Relaxed structures: Fm-3m Au(110) on P42/mnm Bi2MgO6(110)

6 cells of Au(110) on 1 of Bi2MgO6(110), with [1-1-1] along [1-10]; the film is strained by −3.1% and −4.2% in the plane and +6.0% along its normal. The learned potential PET-MAD placed the film on the substrate, for up to three pairs of terminations. DFT then relaxed up to 6 Å on each side of the interface, with the rest of the substrate held and the rest of the film rigid, and the same atoms of each slab alone.

The slab of P42/mnm Bi2MgO6(110) alone (28 Bi, 14 Mg and 84 O atoms), relaxed in r2SCAN+rVV10:
126
Lattice="6.825 0 0 0 9.7636 0 0 0 38.4" pbc="T T F"
O 3.411 0 7.522
O 3.395 3.241 7.627
O 3.41 6.523 7.623
O 1.311 4.885 8.693
O 5.515 4.88 8.699
O 1.261 1.596 8.811
Bi 3.416 1.639 8.805
O 5.57 1.603 8.787
Mg 3.411 4.882 8.804
Bi 3.414 8.125 8.805
O 1.259 8.166 8.806
O 5.568 8.167 8.801
Mg 0 0.001 9.079
Bi 0.006 3.227 9.055
Bi 6.824 6.538 9.053
O 3.42 9.762 10.205
O 3.411 3.244 10.26
O 3.414 6.515 10.258
O 6.821 0 11.058
O 6.822 3.287 11.082
O 6.823 6.475 11.08
Mg 3.412 9.762 12.322
Bi 0 1.624 12.423
O 2.086 1.603 12.36
O 4.739 1.604 12.361
Bi 3.412 3.255 12.354
O 2.055 4.881 12.38
O 4.766 4.881 12.381
Mg 6.822 4.881 12.421
Bi 3.41 6.508 12.352
Bi 0 8.14 12.423
O 2.085 8.159 12.361
O 4.739 8.157 12.364
O 0 0 13.725
O 0 3.273 13.686
O 0 6.491 13.686
O 3.413 0 14.438
O 3.413 3.273 14.477
O 3.413 6.491 14.477
Mg 0 0 15.788
O 1.311 1.609 15.788
Bi 3.413 1.628 15.788
O 5.514 1.609 15.788
Bi 0 3.253 15.788
O 1.35 4.882 15.788
Mg 3.413 4.882 15.788
O 5.475 4.882 15.788
Bi 0 6.51 15.788
Bi 3.413 8.135 15.788
O 1.311 8.155 15.788
O 5.514 8.155 15.788
O 3.413 0 17.138
O 3.413 3.273 17.098
O 3.413 6.491 17.098
O 0 0 17.85
O 0 3.273 17.89
O 0 6.491 17.89
Mg 3.413 0 19.2
Bi 0 1.628 19.2
O 2.102 1.609 19.2
O 4.723 1.609 19.2
Bi 3.413 3.253 19.2
Mg 0 4.882 19.2
O 2.062 4.882 19.2
O 4.763 4.882 19.2
Bi 3.413 6.51 19.2
Bi 0 8.135 19.2
O 2.102 8.155 19.2
O 4.723 8.155 19.2
O 0 3.273 20.511
O 0 6.491 20.511
O 0 0 20.55
O 3.413 0 21.263
O 3.413 3.273 21.302
O 3.413 6.491 21.302
Mg 0 0 22.613
O 1.311 1.609 22.613
Bi 3.413 1.628 22.613
O 5.514 1.609 22.613
Bi 0 3.253 22.613
O 1.35 4.882 22.613
Mg 3.413 4.882 22.613
O 5.475 4.882 22.613
Bi 0 6.51 22.613
Bi 3.413 8.135 22.613
O 1.311 8.155 22.613
O 5.514 8.155 22.613
O 3.413 3.273 23.923
O 3.413 6.491 23.923
O 3.413 0 23.963
O 0 0 24.675
O 0 3.273 24.715
O 0 6.491 24.715
Bi 0.002 1.623 25.983
O 2.085 1.605 26.03
O 4.743 1.605 26.03
Mg 0.002 4.882 25.979
O 2.059 4.882 26.015
O 4.769 4.882 26.015
Bi 0.002 8.14 25.983
O 2.085 8.16 26.03
O 4.743 8.159 26.03
Mg 3.414 0 26.095
Bi 3.414 3.257 26.051
Bi 3.414 6.508 26.051
O 0.003 0 27.349
O 0.003 3.285 27.321
O 0.003 6.479 27.321
O 3.415 3.245 28.125
O 3.414 6.521 28.125
O 3.415 0.001 28.209
Mg 0.005 0.001 29.332
Bi 0.004 3.229 29.349
Bi 0.004 6.537 29.349
O 1.264 1.605 29.587
Bi 3.417 1.644 29.614
O 5.57 1.605 29.585
Mg 3.417 4.883 29.562
Bi 3.417 8.122 29.614
O 1.264 8.16 29.589
O 5.569 8.162 29.584
O 1.318 4.883 29.667
O 5.515 4.883 29.667
O 3.418 3.26 30.763
O 3.42 6.506 30.763
O 3.418 0.001 30.897

The strained slab of Fm-3m Au(110) alone (48 Au atoms), relaxed in r2SCAN+rVV10:
48
Lattice="6.825 0 0 0 9.7636 0 0 0 24" pbc="T T F"
Au 2.178 0.425 6.664
Au 4.453 2.053 6.664
Au 6.728 3.68 6.664
Au 2.178 5.307 6.664
Au 4.453 6.934 6.664
Au 6.728 8.562 6.664
Au 6.728 1.239 8.075
Au 2.178 2.866 8.075
Au 4.453 4.494 8.075
Au 6.728 6.121 8.075
Au 2.178 7.748 8.075
Au 4.453 9.375 8.075
Au 2.178 0.426 9.689
Au 4.453 2.053 9.689
Au 6.728 3.68 9.689
Au 2.178 5.308 9.689
Au 4.453 6.935 9.689
Au 6.728 8.562 9.689
Au 6.728 1.24 11.211
Au 2.179 2.867 11.211
Au 4.454 4.495 11.211
Au 6.728 6.122 11.211
Au 2.179 7.749 11.211
Au 4.454 9.377 11.211
Au 2.179 0.427 12.784
Au 4.454 2.055 12.784
Au 6.729 3.682 12.784
Au 2.179 5.309 12.784
Au 4.454 6.936 12.784
Au 6.729 8.564 12.784
Au 6.729 1.241 14.319
Au 2.179 2.868 14.319
Au 4.454 4.496 14.319
Au 6.729 6.123 14.319
Au 2.179 7.75 14.319
Au 4.454 9.377 14.319
Au 2.178 0.424 15.937
Au 4.453 2.051 15.937
Au 6.728 3.678 15.937
Au 2.178 5.306 15.937
Au 4.453 6.933 15.937
Au 6.728 8.56 15.937
Au 6.729 1.237 17.366
Au 2.179 2.864 17.366
Au 4.454 4.492 17.366
Au 6.729 6.119 17.366
Au 2.179 7.746 17.366
Au 4.454 9.373 17.366
